Relaxed structures from a DFT study of one Al atom on free-standing monolayer 1T-HfSe2 with one Se vacancy in the upper face

They can include metastable forms and reference structures, such as a clean host or a free molecule. Learned potentials proposed many of the starting structures, and made any amorphous part.

A slab (AlHf16Se31, net moment 1 μB), relaxed in r2SCAN+rVV10:
48
Lattice="15.019 0 0 -7.5095 13.0068 0 0 0 17" pbc="T T F"
Se -0.006 2.265 6.656
Se 3.862 2.285 6.774
Se 11.146 2.285 6.774
Se -1.936 5.479 6.809
Se 1.924 5.479 6.809
Se 7.504 8.534 6.81
Se -0.006 8.716 6.84
Se -5.689 11.939 6.788
Se 5.677 11.939 6.788
Se -1.884 11.981 6.849
Se 1.872 11.982 6.849
Se 7.504 2.21 6.924
Se 5.654 5.439 6.91
Se 9.353 5.439 6.91
Se -3.798 8.673 6.865
Se 3.786 8.673 6.865
Hf 1.967 1.181 8.08
Hf 13.041 1.181 8.08
Hf 7.504 10.617 8.183
Hf -0.006 4.393 8.269
Hf 3.757 4.381 8.434
Hf 11.25 4.381 8.434
Hf -1.865 7.608 8.391
Hf 1.854 7.609 8.391
Hf -3.739 10.848 8.373
Hf 3.728 10.848 8.373
Hf -0.006 10.86 8.397
Hf 5.648 1.111 8.465
Hf 9.359 1.111 8.465
Hf 5.58 7.549 8.498
Hf 9.428 7.549 8.498
Hf 7.504 4.36 8.558
Se 3.587 0.062 9.863
Se 11.42 0.062 9.864
Se -1.789 3.192 9.941
Se 1.778 3.191 9.941
Se -0.006 6.496 9.93
Se 5.696 9.859 9.923
Se 9.312 9.86 9.923
Se 7.504 0.017 10.008
Se 5.574 3.257 10.041
Se 9.433 3.257 10.041
Se -3.712 6.527 10.018
Se 3.7 6.527 10.018
Se -1.901 9.8 9.959
Se 1.89 9.8 9.96
Se 7.504 6.538 10.062
Al -0.006 1.376 10.344

A slab (AlHf16Se31, net moment 1 μB), relaxed in r2SCAN+rVV10:
48
Lattice="15.019 0 0 -7.5095 13.0068 0 0 0 17" pbc="T T F"
Se 7.508 8.388 6.671
Se -5.551 11.991 6.709
Se 5.546 11.992 6.712
Se -0.003 2.146 6.904
Se 3.852 2.236 6.891
Se 11.165 2.234 6.895
Se -3.765 8.648 6.895
Se 3.759 8.649 6.895
Se -0.003 8.672 6.905
Se -1.832 11.985 6.912
Se 1.829 11.985 6.908
Se 7.509 2.195 7.007
Se -1.91 5.405 6.957
Se 1.905 5.407 6.959
Se 5.634 5.368 6.992
Se 9.386 5.369 6.998
Hf 7.507 10.673 7.779
Hf 12.992 1.148 8.275
Hf 2.025 1.153 8.272
Hf -3.707 10.84 8.357
Hf 3.701 10.841 8.359
Hf -0.002 4.342 8.47
Hf -1.869 7.586 8.479
Hf 1.868 7.585 8.478
Hf 5.635 7.556 8.46
Hf 9.382 7.556 8.462
Hf -0.002 10.82 8.479
Hf 5.675 1.076 8.567
Hf 9.342 1.076 8.569
Hf 7.509 4.324 8.639
Hf 3.764 4.378 8.584
Hf 11.256 4.376 8.588
Se 5.799 9.948 9.819
Se 9.214 9.951 9.816
Se 1.835 3.136 10.007
Se 13.182 3.136 10.007
Se -0.002 6.492 10.05
Se -1.933 9.781 10.007
Se 1.926 9.781 10.004
Se -3.881 12.981 9.985
Se 3.876 12.979 9.988
Se 5.612 3.237 10.136
Se 9.403 3.237 10.141
Se -3.778 6.552 10.094
Se 3.77 6.552 10.093
Se 7.507 6.573 10.082
Se -0.004 12.964 10.127
Al 7.499 11.963 10.329

A slab (AlHf16Se31, net moment 1 μB), relaxed in r2SCAN+rVV10:
48
Lattice="15.019 0 0 -7.5095 13.0068 0 0 0 17" pbc="T T F"
Se 7.506 8.508 6.033
Se 3.925 2.295 6.065
Se 11.09 2.295 6.067
Se 7.506 2.202 6.242
Se 5.652 5.43 6.21
Se 9.359 5.43 6.204
Se -1.89 5.462 6.207
Se 1.884 5.462 6.204
Se -3.749 8.705 6.207
Se -0.004 8.717 6.202
Se 3.746 8.704 6.206
Se -1.848 11.976 6.207
Se 1.842 11.978 6.212
Se -0.002 2.125 6.262
Se -5.69 11.992 6.27
Se 5.686 11.991 6.266
Hf 2.165 1.305 7.509
Hf 12.851 1.307 7.511
Hf 7.509 10.533 7.467
Hf -0.002 4.391 7.747
Hf 5.563 7.544 7.748
Hf 9.452 7.542 7.746
Hf -3.681 10.897 7.712
Hf 3.676 10.895 7.711
Hf 5.701 1.125 7.847
Hf 9.314 1.126 7.847
Hf 7.508 4.327 7.818
Hf 3.784 4.442 7.805
Hf 11.228 4.444 7.804
Hf -1.864 7.621 7.76
Hf 1.857 7.623 7.758
Hf -0.002 10.862 7.802
Se 3.674 0.066 9.256
Se 11.342 0.065 9.256
Se 1.875 3.218 9.263
Se 13.141 3.218 9.266
Se -0.001 6.527 9.328
Se -1.911 9.805 9.34
Se 1.909 9.805 9.345
Se 5.709 9.841 9.265
Se 9.305 9.84 9.268
Se 7.509 0.034 9.436
Se 5.632 3.304 9.38
Se 9.385 3.304 9.376
Se -3.76 6.571 9.397
Se 3.762 6.57 9.397
Se 7.508 6.559 9.36
Al 7.508 8.722 10.967

A slab (AlHf16Se31, net moment 1 μB), relaxed in r2SCAN+rVV10:
48
Lattice="15.019 0 0 -7.5095 13.0068 0 0 0 17" pbc="T T F"
Se 0.115 2.199 6.71
Se 11.033 2.301 6.674
Se 5.664 11.807 6.714
Se 3.877 2.211 6.895
Se -1.887 5.417 6.898
Se 1.969 5.42 6.912
Se 7.532 8.546 6.899
Se 3.8 8.592 6.913
Se 0.014 8.663 6.908
Se -5.638 11.924 6.908
Se 1.876 11.932 6.899
Se 7.482 2.185 7
Se 5.67 5.397 7.009
Se 9.356 5.436 6.999
Se -3.768 8.644 6.962
Se -1.86 11.947 6.962
Hf 13.013 1.159 7.781
Hf 2.023 1.171 8.273
Hf 7.507 10.67 8.281
Hf 0.041 4.37 8.36
Hf 3.746 10.786 8.363
Hf 9.376 1.094 8.466
Hf 11.248 4.34 8.464
Hf -1.858 7.587 8.483
Hf 1.877 7.587 8.48
Hf -3.734 10.826 8.475
Hf 0.01 10.823 8.483
Hf 5.686 1.061 8.59
Hf 7.513 4.332 8.644
Hf 3.784 4.368 8.569
Hf 5.618 7.544 8.57
Hf 9.433 7.552 8.59
Se 11.536 0.042 9.821
Se 13.24 3.001 9.82
Se 3.647 0.015 10.009
Se 1.805 3.148 9.989
Se 0.011 6.437 10.008
Se 1.94 9.778 10.009
Se 9.322 9.84 10.012
Se 5.683 9.866 9.992
Se 5.624 3.235 10.142
Se 9.462 3.209 10.088
Se -3.709 6.454 10.096
Se 3.73 6.516 10.128
Se 7.52 6.518 10.142
Se -1.873 9.752 10.054
Se 0.066 12.991 10.096
Al 14.135 0.517 10.325

A slab (AlHf16Se31, net moment 1 μB), relaxed in r2SCAN+rVV10:
48
Lattice="15.019 0 0 -7.5095 13.0068 0 0 0 17" pbc="T T F"
Al 7.513 10.981 6.031
Se 3.906 2.258 7.557
Se 11.109 2.258 7.555
Se -0.002 2.087 7.718
Se 7.508 2.184 7.741
Se -1.899 5.437 7.668
Se 1.896 5.438 7.67
Se 5.663 5.453 7.734
Se 9.353 5.453 7.74
Se 7.507 8.638 7.695
Se -0.001 8.672 7.681
Se -1.901 11.918 7.737
Se 1.899 11.916 7.734
Se -3.787 8.678 7.752
Se 3.783 8.678 7.753
Se -5.795 11.895 7.946
Se 5.787 11.894 7.945
Hf 2.144 1.311 9.026
Hf 12.869 1.306 9.023
Hf 0 4.371 9.193
Hf -1.859 7.577 9.246
Hf 1.857 7.577 9.249
Hf 0 10.834 9.25
Hf 5.699 1.093 9.317
Hf 9.315 1.091 9.318
Hf 3.794 4.427 9.284
Hf 11.223 4.426 9.285
Hf -3.681 10.79 9.336
Hf 3.682 10.79 9.339
Hf 7.506 4.349 9.354
Hf 5.551 7.517 9.379
Hf 9.462 7.519 9.378
Hf 7.503 10.438 9.436
Se 3.665 0.054 10.748
Se 13.155 3.204 10.748
Se 11.348 0.057 10.751
Se 1.858 3.205 10.754
Se -0.003 6.473 10.804
Se 5.609 3.263 10.859
Se 9.404 3.263 10.861
Se -3.705 6.501 10.93
Se 3.697 6.502 10.931
Se 7.508 6.503 10.881
Se -1.847 9.741 10.869
Se 1.841 9.742 10.867
Se -0.003 13.004 10.901
Se -5.576 9.747 10.96
Se 5.569 9.747 10.969

A slab (AlHf16Se31, net moment 1 μB), relaxed in r2SCAN+rVV10:
48
Lattice="15.019 0 0 -7.5095 13.0068 0 0 0 17" pbc="T T F"
Al 3.726 12.848 6.058
Se 11.131 2.189 7.56
Se 3.921 2.261 7.589
Se 7.501 8.492 7.563
Se -1.89 5.405 7.73
Se 1.881 5.423 7.742
Se 5.648 5.407 7.745
Se 9.379 5.385 7.729
Se -3.754 8.653 7.713
Se 0 8.677 7.724
Se -1.855 11.925 7.727
Se 1.873 11.925 7.739
Se -0.021 2.086 7.838
Se 7.523 2.176 7.766
Se 3.749 8.678 7.757
Se -5.718 11.971 7.769
Se 5.643 12.01 7.775
Hf 2.174 1.262 9.039
Hf 7.531 10.492 9.032
Hf 12.859 1.303 9.145
Hf -3.748 10.823 9.232
Hf 5.716 1.07 9.34
Hf -0.002 4.361 9.301
Hf 3.791 4.413 9.338
Hf 5.597 7.52 9.321
Hf 9.426 7.508 9.292
Hf -1.876 7.576 9.268
Hf 1.858 7.582 9.293
Hf -0.055 10.798 9.334
Hf 3.727 10.798 9.343
Hf 9.314 1.094 9.369
Hf 7.517 4.333 9.369
Hf 11.232 4.44 9.352
Se 3.682 0.026 10.764
Se 11.323 0.028 10.814
Se 1.885 3.175 10.796
Se 5.719 9.813 10.789
Se 9.322 9.789 10.764
Se 5.631 3.248 10.887
Se 13.139 3.228 10.852
Se 9.394 3.258 10.9
Se -3.75 6.534 10.929
Se -0.009 6.503 10.857
Se 3.752 6.522 10.93
Se 7.517 6.52 10.863
Se -1.926 9.758 10.86
Se 1.874 9.762 10.884
Se -0.002 12.991 10.942

A slab (AlHf16Se31, net moment 1 μB), relaxed in r2SCAN+rVV10:
48
Lattice="15.019 0 0 -7.5095 13.0068 0 0 0 17" pbc="T T F"
Al 0 0.001 6.036
Se 3.908 2.259 7.671
Se 11.106 2.259 7.669
Se 7.507 8.492 7.67
Se -0.003 8.673 7.747
Se -0.001 2.071 7.832
Se 7.507 2.192 7.813
Se -1.898 5.411 7.765
Se 1.894 5.41 7.765
Se 5.65 5.409 7.813
Se 9.365 5.409 7.813
Se -3.776 8.662 7.767
Se 3.771 8.661 7.765
Se -1.88 11.946 7.767
Se 1.874 11.946 7.765
Se -5.719 11.974 7.833
Se 5.716 11.973 7.831
Hf 2.181 1.262 9.14
Hf 12.834 1.262 9.136
Hf 7.507 10.487 9.139
Hf -0.002 4.433 9.334
Hf -1.873 7.592 9.294
Hf 1.868 7.592 9.293
Hf -3.673 10.792 9.337
Hf -0.002 10.832 9.293
Hf 3.669 10.792 9.333
Hf 5.714 1.081 9.399
Hf 9.301 1.081 9.397
Hf 3.791 4.412 9.398
Hf 11.224 4.412 9.398
Hf 5.584 7.518 9.398
Hf 9.43 7.518 9.399
Hf 7.507 4.337 9.453
Se 3.678 0.014 10.847
Se 11.337 0.014 10.844
Se 1.848 3.183 10.846
Se 13.166 3.181 10.845
Se 5.678 9.815 10.845
Se 9.336 9.815 10.847
Se -0.002 6.513 10.901
Se -1.871 9.752 10.902
Se 1.869 9.752 10.9
Se 5.612 3.243 10.964
Se 9.403 3.242 10.963
Se -3.723 6.523 10.961
Se 3.719 6.525 10.961
Se 7.507 6.525 10.963
Se -0.001 12.969 10.961

A slab (AlHf16Se31, net moment 1 μB), relaxed in r2SCAN+rVV10:
48
Lattice="15.019 0 0 -7.5095 13.0068 0 0 0 17" pbc="T T F"
Se 11.082 2.282 6.831
Se 7.515 8.46 6.831
Se 0.027 2.157 6.884
Se 3.872 2.238 6.908
Se -1.902 5.422 6.941
Se 3.768 8.637 6.944
Se -3.767 8.652 6.94
Se 0.004 8.676 6.938
Se -5.63 11.956 6.884
Se 1.852 11.955 6.944
Se 7.476 2.189 7.002
Se 1.916 5.417 6.952
Se 5.632 5.384 7.002
Se 9.355 5.403 6.983
Se -1.862 11.961 6.951
Se 5.639 11.93 7.056
Hf 12.982 1.342 8.191
Hf 7.651 10.575 8.191
Hf 2.082 1.204 8.306
Hf 3.622 10.765 8.444
Hf 9.333 1.105 8.532
Hf 0.01 4.39 8.465
Hf 5.622 7.533 8.532
Hf -1.872 7.593 8.475
Hf 1.856 7.582 8.514
Hf -3.705 10.824 8.463
Hf -0.017 10.828 8.514
Hf 5.7 1.075 8.6
Hf 7.496 4.33 8.649
Hf 3.779 4.403 8.6
Hf 11.222 4.405 8.553
Hf 9.423 7.519 8.553
Se 3.647 0.007 10.02
Se 1.828 3.158 10.02
Se 13.166 3.177 10.008
Se 9.332 9.818 10.007
Al 6.197 12.252 9.954
Se 9.417 3.232 10.126
Se -3.727 6.521 10.129
Se -0.017 6.483 10.065
Se 3.738 6.536 10.139
Se 7.506 6.543 10.126
Se -1.907 9.755 10.064
Se 1.867 9.752 10.098
Se 5.657 9.819 10.085
Se 0.018 12.98 10.139
Se 3.82 13 10.085
Se 5.619 3.246 10.169

A slab (AlHf16Se31, net moment 1 μB), relaxed in r2SCAN+rVV10:
48
Lattice="15.019 0 0 -7.5095 13.0068 0 0 0 17" pbc="T T F"
Se -0.001 2.31 6.77
Se -5.512 11.854 6.771
Se 5.508 11.854 6.77
Se 3.818 2.207 7.003
Se 11.197 2.206 7.003
Se -1.909 5.418 7.036
Se 1.905 5.418 7.036
Se -3.774 8.649 7.037
Se 3.77 8.649 7.036
Se 7.508 8.598 7.003
Se -0.002 8.673 7.026
Se -1.867 11.951 7.037
Se 1.863 11.951 7.036
Al -0.002 0.001 7.07
Se 7.507 2.199 7.095
Se 5.655 5.406 7.095
Se 9.359 5.406 7.095
Hf 2.064 1.194 8.529
Hf 12.951 1.194 8.529
Hf 7.508 10.622 8.53
Hf 5.68 1.082 8.649
Hf 9.334 1.083 8.649
Hf -0.002 4.435 8.576
Hf 3.775 4.382 8.649
Hf 11.24 4.382 8.648
Hf 5.601 7.546 8.649
Hf 9.412 7.546 8.649
Hf -1.874 7.592 8.584
Hf 1.869 7.593 8.583
Hf -3.671 10.791 8.577
Hf -0.002 10.834 8.584
Hf 3.668 10.792 8.576
Hf 7.508 4.336 8.74
Se -1.824 3.19 10.129
Se 1.82 3.19 10.13
Se -5.661 9.836 10.131
Se 5.657 9.836 10.13
Se -3.839 12.992 10.13
Se 3.835 12.992 10.13
Se 5.603 3.237 10.231
Se 9.413 3.237 10.23
Se -3.735 6.517 10.215
Se -0.002 6.503 10.173
Se 3.731 6.517 10.215
Se 7.508 6.537 10.23
Se -1.881 9.757 10.173
Se 1.877 9.757 10.173
Se -0.002 12.983 10.216

A slab (AlHf16Se31, net moment 1 μB), relaxed in r2SCAN+rVV10:
48
Lattice="15.019 0 0 -7.5095 13.0068 0 0 0 17" pbc="T T F"
Se 1.856 5.383 6.034
Se 9.31 5.379 6.034
Se -1.923 11.929 6.033
Se 7.457 2.15 6.12
Se 3.722 2.152 6.1
Se -1.923 5.386 6.071
Se 5.587 5.387 6.117
Se -3.808 8.653 6.073
Se -0.034 8.654 6.066
Se -0.088 2.098 6.176
Se 11.257 2.097 6.157
Se 3.728 8.713 6.183
Se 7.441 8.705 6.158
Se -5.738 11.889 6.171
Se 1.898 11.884 6.177
Hf 0.002 4.386 7.621
Hf 11.172 4.392 7.628
Hf 1.798 7.488 7.627
Hf 9.388 7.483 7.627
Hf -1.917 7.566 7.579
Hf -3.709 10.817 7.622
Hf -0.128 10.826 7.628
Hf 1.925 1.113 7.657
Hf 5.598 1.064 7.717
Hf 9.273 1.106 7.67
Hf 3.719 4.317 7.719
Hf 7.467 4.311 7.718
Hf 5.592 7.477 7.669
Hf 13.083 1.431 7.861
Hf 3.392 10.636 7.887
Hf 7.781 10.623 7.859
Se 7.375 12.932 9.149
Se 1.824 3.232 9.232
Se 9.358 3.236 9.242
Se -0.06 6.491 9.202
Se 7.482 6.489 9.237
Se 11.245 6.494 9.217
Se -1.918 9.711 9.206
Se 5.592 9.831 9.167
Se 3.797 12.938 9.168
Se -3.798 12.972 9.229
Se 5.596 3.231 9.278
Se 3.709 6.49 9.251
Se -0.038 12.976 9.253
Se -1.918 3.402 9.363
Se -5.523 9.648 9.361
Se 1.682 9.644 9.376
Al 5.616 11.912 10.967

A slab (AlHf16Se31, net moment 1 μB), relaxed in r2SCAN+rVV10:
48
Lattice="15.019 0 0 -7.5095 13.0068 0 0 0 17" pbc="T T F"
Se 3.711 2.145 6.826
Se 7.469 2.146 6.826
Se -1.919 5.366 6.769
Se 1.857 5.386 6.785
Se 5.59 5.4 6.827
Se 9.323 5.386 6.785
Se -3.824 8.665 6.77
Se -0.014 8.665 6.77
Se -1.92 11.926 6.784
Se -0.069 2.067 6.869
Se 11.249 2.067 6.868
Se 3.768 8.712 6.87
Se 7.412 8.713 6.871
Se -5.757 11.917 6.87
Se 1.918 11.917 6.869
Hf -1.92 7.565 8.26
Hf 1.92 1.111 8.423
Hf 5.59 1.069 8.416
Hf 9.26 1.111 8.421
Hf 3.719 4.311 8.416
Hf 7.461 4.31 8.416
Hf -0.014 4.356 8.351
Hf 11.194 4.356 8.35
Hf 1.812 7.52 8.351
Hf 5.589 7.468 8.424
Hf 9.367 7.52 8.352
Hf -3.746 10.82 8.351
Hf -0.092 10.821 8.351
Hf 13.1 1.28 8.47
Hf 3.524 10.708 8.47
Hf 7.656 10.708 8.471
Se -0.068 6.496 9.905
Se 11.248 6.496 9.905
Se -1.919 9.704 9.904
Al 5.59 11.901 9.928
Se 5.59 3.23 9.974
Se 1.818 3.254 9.964
Se 9.362 3.254 9.963
Se 13.099 3.304 9.996
Se 3.683 6.484 9.964
Se 7.497 6.484 9.964
Se 1.771 9.696 9.997
Se 9.41 9.696 9.998
Se -3.785 12.959 9.963
Se -0.054 12.959 9.963
Se 0.081 0.049 10.229
Se 11.1 0.049 10.228
Se 5.59 9.592 10.231

A slab (AlHf16Se31, net moment 1 μB), relaxed in r2SCAN+rVV10:
48
Lattice="15.019 0 0 -7.5095 13.0068 0 0 0 17" pbc="T T F"
Se -0.03 8.656 6.831
Se -0.07 2.08 6.916
Se 3.719 2.149 6.904
Se 7.494 2.147 6.936
Se -1.917 5.359 6.873
Se 1.849 5.367 6.861
Se 5.604 5.421 6.936
Se 9.316 5.381 6.871
Se -3.829 8.671 6.873
Se -5.743 11.91 6.916
Se -1.938 11.929 6.861
Se 11.276 2.083 6.995
Se 3.76 8.745 6.982
Se 7.44 8.728 6.995
Se 1.943 11.894 6.982
Al 6.899 12.655 7.032
Hf 11.184 4.382 8.446
Hf 1.809 7.501 8.401
Hf 9.384 7.499 8.446
Hf -1.908 7.572 8.35
Hf -0.111 10.826 8.401
Hf 5.604 1.075 8.486
Hf 9.294 1.078 8.537
Hf 3.731 4.319 8.486
Hf 7.459 4.309 8.524
Hf -0.033 4.371 8.467
Hf 5.578 7.513 8.537
Hf -3.742 10.797 8.467
Hf 1.963 1.135 8.56
Hf 3.506 10.697 8.698
Hf 12.96 1.324 8.811
Hf 7.626 10.565 8.812
Se -0.045 6.518 9.999
Se 3.672 6.485 10.049
Se 11.251 6.498 10.015
Se -1.889 9.713 9.999
Se -0.059 12.948 10.049
Se 7.459 12.98 9.955
Se 5.584 3.227 10.062
Se 1.82 3.266 10.057
Se 9.355 3.251 10.059
Se 7.49 6.48 10.06
Se 1.714 9.663 10.095
Se 5.561 9.747 10.118
Se -3.773 12.953 10.057
Se 3.71 12.953 10.118
Se -1.927 3.441 10.168
Se -5.495 9.621 10.169

A slab (AlHf16Se31, net moment 1 μB), relaxed in r2SCAN+rVV10:
48
Lattice="15.019 0 0 -7.5095 13.0068 0 0 0 17" pbc="T T F"
Se 5.563 11.885 6.658
Se 0.027 2.128 6.788
Se 3.887 2.247 6.811
Se 11.121 2.219 6.773
Se -1.912 5.401 6.849
Se 7.48 8.525 6.773
Se 3.744 8.607 6.809
Se -3.79 8.654 6.849
Se -0.024 8.66 6.84
Se 1.815 11.949 6.809
Se -5.655 11.97 6.788
Se 7.493 2.193 6.909
Se 1.91 5.398 6.867
Se 5.644 5.396 6.909
Se 9.366 5.41 6.924
Se -1.882 11.965 6.867
Hf 13.024 1.13 8.078
Hf 7.489 10.718 8.079
Hf 2.084 1.206 8.184
Hf 3.719 10.821 8.269
Hf 9.358 1.08 8.434
Hf -0.004 4.36 8.373
Hf -1.88 7.588 8.398
Hf 1.866 7.602 8.392
Hf 5.612 7.567 8.434
Hf -3.737 10.827 8.374
Hf 0.005 10.825 8.392
Hf 5.703 1.073 8.498
Hf 3.779 4.406 8.499
Hf 11.245 4.353 8.465
Hf 9.39 7.566 8.465
Hf 7.502 4.334 8.558
Se 3.645 0.018 9.925
Se 13.183 3.092 9.863
Se 1.836 3.151 9.924
Se 1.9 9.77 9.93
Se 5.654 9.878 9.941
Se 9.267 9.874 9.863
Se 3.871 12.968 9.941
Se 9.423 3.215 10.041
Se -3.754 6.506 10.009
Se -0.014 6.477 9.961
Se 3.726 6.545 10.02
Se 7.494 6.556 10.041
Se -1.91 9.76 9.961
Se 0.019 12.965 10.02
Se 5.617 3.246 10.061
Al 6.336 12.331 10.342

A slab (AlHf16Se31, net moment 1 μB), relaxed in r2SCAN+rVV10:
48
Lattice="15.019 0 0 -7.5095 13.0068 0 0 0 17" pbc="T T F"
Al 4.466 12.567 6.657
Se -3.765 8.649 6.94
Se 3.727 2.134 7.04
Se -1.889 5.338 6.96
Se 9.362 5.35 6.982
Se 1.883 5.388 6.992
Se 5.623 5.418 7.041
Se 0.04 8.679 6.96
Se -1.854 11.937 6.982
Se -0.114 2.02 7.138
Se 11.292 2.017 7.06
Se 7.537 2.124 7.072
Se 7.473 8.744 7.078
Se 3.802 8.802 7.138
Se -5.738 11.876 7.078
Se 1.998 11.933 7.06
Hf -1.88 7.56 8.443
Hf 0.008 4.329 8.535
Hf 1.863 7.541 8.535
Hf 9.416 7.489 8.503
Hf -3.679 10.821 8.503
Hf 1.901 1.068 8.627
Hf 5.643 1.069 8.609
Hf 3.757 4.305 8.604
Hf 7.503 4.292 8.609
Hf 11.249 4.327 8.567
Hf 5.633 7.533 8.628
Hf -0.024 10.814 8.567
Hf 9.358 1.073 8.731
Hf 7.721 10.689 8.818
Hf 13.126 1.177 8.921
Hf 3.642 10.764 8.922
Se -3.738 6.499 10.092
Se -0.016 6.484 10.076
Se 7.547 6.496 10.135
Se -1.889 9.701 10.092
Se -3.755 12.936 10.135
Se 1.846 3.241 10.151
Se 5.613 3.234 10.161
Se 9.381 3.286 10.192
Se -1.902 3.369 10.228
Se 3.724 6.493 10.152
Se -5.495 9.648 10.192
Se 1.738 9.675 10.228
Se 5.663 9.766 10.213
Se 7.491 12.932 10.212
Se -0.057 12.952 10.192
Se 11.201 0.009 10.343

A slab (AlHf16Se31, net moment 1 μB), relaxed in r2SCAN+rVV10:
48
Lattice="15.019 0 0 -7.5095 13.0068 0 0 0 17" pbc="T T F"
Al 6.766 12.578 6.656
Se -0.03 8.656 6.941
Se 7.498 2.143 7.041
Se -1.906 5.345 6.962
Se 1.862 5.357 6.983
Se 5.602 5.425 7.041
Se 9.342 5.396 6.993
Se -3.835 8.688 6.962
Se -1.941 11.945 6.982
Se -0.064 2.024 7.062
Se 11.34 2.028 7.138
Se 3.689 2.132 7.072
Se 3.751 8.751 7.077
Se 7.425 8.809 7.138
Se -5.791 11.942 7.061
Se 1.943 11.883 7.078
Hf -1.915 7.568 8.444
Hf 11.216 4.336 8.537
Hf 1.808 7.496 8.503
Hf 9.361 7.55 8.537
Hf -0.116 10.829 8.504
Hf 5.583 1.077 8.61
Hf 9.327 1.075 8.627
Hf -0.025 4.335 8.569
Hf 3.722 4.301 8.61
Hf 7.468 4.314 8.604
Hf 5.592 7.543 8.628
Hf -3.77 10.822 8.569
Hf 1.869 1.082 8.732
Hf 3.503 10.696 8.818
Hf 13.12 1.183 8.923
Hf 7.582 10.774 8.922
Se -0.056 6.506 10.093
Se 3.678 6.504 10.134
Se 11.241 6.492 10.077
Se -1.905 9.709 10.092
Se -0.039 12.944 10.135
Se 5.612 3.242 10.162
Se 9.378 3.248 10.152
Se 1.845 3.295 10.193
Se -1.892 3.377 10.229
Se 7.5 6.501 10.153
Se -5.534 9.683 10.229
Se 1.699 9.655 10.192
Se 5.561 9.774 10.213
Se 3.734 12.939 10.213
Se -3.736 12.961 10.193
Se 0.026 0.017 10.344
